Relaxed structures: P63/mmc MoS2(0001) on Pbam Bi2Al4O9(100)

10 cells of MoS2(0001) on 2 of Bi2Al4O9(100), with [1-100] along [001]; the film is strained by +3.2% and +2.1% in the plane and −0.9% along its normal. The learned potential PET-MAD placed the film on the substrate, for up to three pairs of terminations. DFT then relaxed up to 6 Å on each side of the interface, with the rest of the substrate held and the rest of the film rigid, and the same atoms of each slab alone.

The interface (40 Al, 20 Bi, 40 Mo, 90 O and 80 S atoms), relaxed in r2SCAN+rVV10:
270
Lattice="5.6766 0 0 0 16.2032 0 0 0 60.48" pbc="T T F"
Bi 0.001 1.065 7.815
Bi 0.001 9.166 7.815
O 0.001 7.503 9.028
O 0.001 15.604 9.028
O 1.371 1.789 9.139
O 4.304 1.779 9.143
O 1.371 9.891 9.139
O 4.304 9.881 9.143
O 2.837 7.452 9.229
O 2.837 15.554 9.229
Al 2.838 2.262 9.912
Al 2.838 10.364 9.912
Al 1.436 7.83 10.193
Al 4.241 7.832 10.189
Al 1.436 15.932 10.193
Al 4.241 15.933 10.189
O 2.837 3.84 10.533
O 2.837 11.942 10.533
O 2.834 0.953 11.233
O 2.834 9.054 11.233
O 5.676 0.478 11.266
O 1.448 6.399 11.335
O 4.227 6.402 11.335
O 5.676 8.58 11.266
O 1.448 14.501 11.335
O 4.227 14.503 11.335
Al 2.839 5.299 11.458
Al 2.839 13.4 11.458
Bi 0 2.693 11.584
Bi 0 10.794 11.584
Bi 5.676 6.749 12.859
Bi 5.676 14.851 12.859
Al 2.837 1.318 13.004
O 0 4.592 13.047
Al 2.837 9.42 13.004
O 0 12.694 13.047
O 2.838 4.758 13.127
O 2.838 12.86 13.127
O 1.407 2.356 13.183
O 4.268 2.356 13.18
O 1.407 10.458 13.183
O 4.268 10.458 13.18
O 2.838 0 14.148
Al 1.477 4.051 14.148
Al 4.199 4.051 14.148
O 2.838 8.102 14.148
Al 1.477 12.152 14.148
Al 4.199 12.152 14.148
O 1.421 5.721 15.121
O 4.256 5.721 15.121
O 1.421 13.822 15.121
O 4.256 13.822 15.121
O 2.838 3.345 15.205
O 0 3.496 15.249
O 2.838 11.447 15.205
O 0 11.598 15.249
Al 2.838 6.788 15.292
Al 2.838 14.89 15.292
Bi 0 1.337 15.432
Bi 0 9.439 15.432
Bi 0 5.388 16.711
Bi 0 13.49 16.711
Al 2.838 2.737 16.851
O 2.838 7.396 16.938
O 0 7.547 16.894
Al 2.838 10.839 16.851
O 2.838 15.497 16.938
O 0 15.649 16.894
O 1.421 1.67 17.022
O 4.256 1.67 17.022
O 1.421 9.771 17.022
O 4.256 9.771 17.022
Al 1.477 0 17.995
Al 4.199 0 17.995
O 2.838 4.051 17.995
Al 1.477 8.102 17.995
Al 4.199 8.102 17.995
O 2.838 12.152 17.995
O 1.421 6.432 18.969
O 4.256 6.432 18.969
O 1.421 14.533 18.969
O 4.256 14.533 18.969
O 0 0.554 19.097
O 2.838 0.706 19.053
Al 2.838 5.364 19.14
O 0 8.656 19.097
O 2.838 8.807 19.053
Al 2.838 13.466 19.14
Bi 0 2.713 19.28
Bi 0 10.815 19.28
Bi 0 6.764 20.558
Bi 0 14.866 20.558
Al 2.838 1.313 20.698
O 0 4.605 20.741
Al 2.838 9.415 20.698
O 0 12.707 20.741
O 2.838 4.757 20.786
O 2.838 12.858 20.786
O 1.421 2.381 20.869
O 4.256 2.381 20.869
O 1.421 10.482 20.869
O 4.256 10.482 20.869
O 2.838 0 21.843
Al 1.477 4.051 21.843
Al 4.199 4.051 21.843
O 2.838 8.102 21.843
Al 1.477 12.152 21.843
Al 4.199 12.152 21.843
O 1.404 5.747 22.806
O 4.271 5.747 22.809
O 1.406 13.848 22.808
O 4.273 13.849 22.806
O 2.84 3.347 22.869
O 2.837 11.449 22.867
O 0 3.513 22.956
Al 2.837 6.781 22.983
O 0 11.615 22.955
Al 2.839 14.883 22.983
Bi 0.008 9.453 23.149
Bi 5.67 1.351 23.154
Bi 0 5.411 24.403
Bi 0 13.513 24.403
Al 2.836 2.797 24.536
Al 2.844 10.897 24.533
O 1.451 1.693 24.667
O 4.227 1.698 24.682
O 0.003 7.625 24.722
O 1.451 9.803 24.676
O 4.226 9.79 24.662
O 0.001 15.727 24.726
O 2.832 7.153 24.755
O 2.842 15.254 24.755
O 2.819 4.26 25.459
O 2.873 12.359 25.457
Al 1.44 0.255 25.809
Al 4.246 0.254 25.827
Al 1.433 8.361 25.819
Al 4.239 8.354 25.807
Al 2.827 5.84 26.071
Al 2.852 13.939 26.068
O 2.836 0.656 26.778
O 1.373 6.378 26.834
O 4.301 6.367 26.802
O 2.841 8.762 26.773
O 1.377 14.452 26.803
O 4.305 14.485 26.827
O 0.01 0.604 26.988
O 5.671 8.715 26.98
Bi 5.654 7.043 28.174
Bi 0.027 15.129 28.175
S 4.223 1.583 31.26
S 1.387 3.204 31.261
S 4.23 4.824 31.265
S 1.409 6.437 31.284
S 4.218 8.068 31.272
S 1.381 9.683 31.251
S 4.213 11.305 31.254
S 1.377 12.927 31.253
S 4.204 14.545 31.276
S 1.391 16.177 31.271
Mo 0.434 1.588 32.793
Mo 3.276 3.202 32.791
Mo 0.442 4.819 32.797
Mo 3.287 6.443 32.805
Mo 0.439 8.067 32.79
Mo 3.268 9.69 32.789
Mo 0.426 11.304 32.781
Mo 3.264 12.921 32.792
Mo 0.431 14.547 32.787
Mo 3.274 16.172 32.799
S 4.224 1.586 34.325
S 1.389 3.202 34.324
S 4.231 4.818 34.326
S 1.39 6.446 34.326
S 4.228 8.073 34.324
S 1.38 9.69 34.316
S 4.219 11.305 34.318
S 1.374 12.923 34.314
S 4.219 14.542 34.321
S 1.38 16.166 34.321
S 0.426 1.583 37.414
S 3.264 3.204 37.414
S 0.426 4.824 37.414
S 3.264 6.444 37.414
S 0.426 8.065 37.414
S 3.264 9.685 37.414
S 0.426 11.305 37.414
S 3.264 12.925 37.414
S 0.426 14.546 37.414
S 3.264 16.166 37.414
Mo 4.212 1.584 38.948
Mo 1.374 3.204 38.948
Mo 4.212 4.824 38.948
Mo 1.374 6.445 38.948
Mo 4.212 8.065 38.948
Mo 1.374 9.685 38.948
Mo 4.212 11.305 38.948
Mo 1.374 12.926 38.948
Mo 4.212 14.546 38.948
Mo 1.374 16.166 38.948
S 0.424 1.583 40.482
S 3.263 3.203 40.482
S 0.424 4.823 40.482
S 3.263 6.444 40.482
S 0.424 8.064 40.482
S 3.263 9.684 40.482
S 0.424 11.305 40.482
S 3.263 12.925 40.482
S 0.424 14.545 40.482
S 3.263 16.166 40.482
S 4.211 1.584 43.56
S 1.373 3.204 43.56
S 4.211 4.824 43.56
S 1.373 6.445 43.56
S 4.211 8.065 43.56
S 1.373 9.685 43.56
S 4.211 11.305 43.56
S 1.373 12.926 43.56
S 4.211 14.546 43.56
S 1.373 16.166 43.56
Mo 0.425 1.583 45.093
Mo 3.264 3.203 45.093
Mo 0.425 4.823 45.093
Mo 3.264 6.443 45.093
Mo 0.425 8.064 45.093
Mo 3.264 9.684 45.093
Mo 0.425 11.304 45.093
Mo 3.264 12.925 45.093
Mo 0.425 14.545 45.093
Mo 3.264 16.165 45.093
S 4.212 1.582 46.627
S 1.374 3.202 46.627
S 4.212 4.822 46.627
S 1.374 6.443 46.627
S 4.212 8.063 46.627
S 1.374 9.683 46.627
S 4.212 11.304 46.627
S 1.374 12.924 46.627
S 4.212 14.544 46.627
S 1.374 16.165 46.627
S 0.425 1.584 49.667
S 3.263 3.205 49.667
S 0.425 4.825 49.667
S 3.263 6.445 49.667
S 0.425 8.066 49.667
S 3.263 9.686 49.667
S 0.425 11.306 49.667
S 3.263 12.927 49.667
S 0.425 14.547 49.667
S 3.263 16.167 49.667
Mo 4.211 1.583 51.201
Mo 1.373 3.204 51.201
Mo 4.211 4.824 51.201
Mo 1.373 6.444 51.201
Mo 4.211 8.065 51.201
Mo 1.373 9.685 51.201
Mo 4.211 11.305 51.201
Mo 1.373 12.925 51.201
Mo 4.211 14.546 51.201
Mo 1.373 16.166 51.201
S 0.424 1.583 52.734
S 3.263 3.204 52.734
S 0.424 4.824 52.734
S 3.263 6.444 52.734
S 0.424 8.065 52.734
S 3.263 9.685 52.734
S 0.424 11.305 52.734
S 3.263 12.925 52.734
S 0.424 14.546 52.734
S 3.263 16.166 52.734

The strained slab of P63/mmc MoS2(0001) alone (40 Mo and 80 S atoms), relaxed in r2SCAN+rVV10:
120
Lattice="5.6766 0 0 0 16.2032 0 0 0 34.56" pbc="T T F"
S 4.223 1.583 6.554
S 1.384 3.204 6.554
S 4.223 4.824 6.554
S 1.384 6.444 6.554
S 4.223 8.064 6.554
S 1.385 9.684 6.554
S 4.223 11.305 6.554
S 1.385 12.925 6.554
S 4.223 14.546 6.554
S 1.384 16.166 6.554
Mo 0.435 1.583 8.082
Mo 3.274 3.203 8.082
Mo 0.435 4.824 8.082
Mo 3.274 6.444 8.082
Mo 0.436 8.064 8.082
Mo 3.274 9.684 8.082
Mo 0.436 11.305 8.082
Mo 3.274 12.925 8.082
Mo 0.436 14.546 8.082
Mo 3.274 16.166 8.082
S 4.223 1.583 9.611
S 1.385 3.204 9.611
S 4.223 4.824 9.611
S 1.385 6.444 9.611
S 4.223 8.064 9.611
S 1.385 9.684 9.611
S 4.223 11.305 9.611
S 1.385 12.925 9.611
S 4.223 14.546 9.611
S 1.385 16.166 9.611
S 0.432 1.582 12.672
S 3.27 3.203 12.672
S 0.432 4.823 12.672
S 3.27 6.443 12.672
S 0.432 8.064 12.672
S 3.27 9.684 12.672
S 0.432 11.304 12.672
S 3.27 12.925 12.672
S 0.432 14.545 12.672
S 3.27 16.165 12.672
Mo 4.218 1.583 14.205
Mo 1.38 3.203 14.205
Mo 4.218 4.823 14.205
Mo 1.38 6.444 14.205
Mo 4.218 8.064 14.205
Mo 1.38 9.684 14.205
Mo 4.218 11.305 14.205
Mo 1.38 12.925 14.205
Mo 4.218 14.545 14.205
Mo 1.38 16.166 14.205
S 0.431 1.582 15.74
S 3.269 3.202 15.74
S 0.431 4.823 15.74
S 3.269 6.443 15.74
S 0.431 8.063 15.74
S 3.269 9.684 15.74
S 0.431 11.304 15.74
S 3.269 12.924 15.74
S 0.431 14.544 15.74
S 3.269 16.165 15.74
S 4.218 1.583 18.817
S 1.379 3.203 18.817
S 4.218 4.824 18.817
S 1.379 6.444 18.817
S 4.218 8.064 18.817
S 1.379 9.684 18.817
S 4.218 11.305 18.817
S 1.379 12.925 18.817
S 4.218 14.545 18.817
S 1.379 16.166 18.817
Mo 0.432 1.582 20.351
Mo 3.27 3.202 20.351
Mo 0.432 4.822 20.351
Mo 3.27 6.443 20.351
Mo 0.432 8.063 20.351
Mo 3.27 9.683 20.351
Mo 0.432 11.304 20.351
Mo 3.27 12.924 20.351
Mo 0.432 14.544 20.351
Mo 3.27 16.165 20.351
S 4.218 1.581 21.885
S 1.38 3.201 21.885
S 4.218 4.822 21.885
S 1.38 6.442 21.885
S 4.218 8.062 21.885
S 1.38 9.682 21.885
S 4.218 11.303 21.885
S 1.38 12.923 21.885
S 4.218 14.543 21.885
S 1.38 16.164 21.885
S 0.431 1.584 24.924
S 3.27 3.204 24.924
S 0.431 4.824 24.924
S 3.27 6.444 24.924
S 0.431 8.065 24.924
S 3.27 9.685 24.924
S 0.431 11.305 24.924
S 3.27 12.926 24.924
S 0.431 14.546 24.924
S 3.27 16.166 24.924
Mo 4.218 1.582 26.459
Mo 1.379 3.203 26.459
Mo 4.218 4.823 26.459
Mo 1.379 6.443 26.459
Mo 4.218 8.064 26.459
Mo 1.379 9.684 26.459
Mo 4.218 11.304 26.459
Mo 1.379 12.925 26.459
Mo 4.218 14.545 26.459
Mo 1.379 16.165 26.459
S 0.431 1.582 27.992
S 3.269 3.203 27.992
S 0.431 4.823 27.992
S 3.269 6.443 27.992
S 0.431 8.064 27.992
S 3.269 9.684 27.992
S 0.431 11.304 27.992
S 3.269 12.925 27.992
S 0.431 14.545 27.992
S 3.269 16.165 27.992
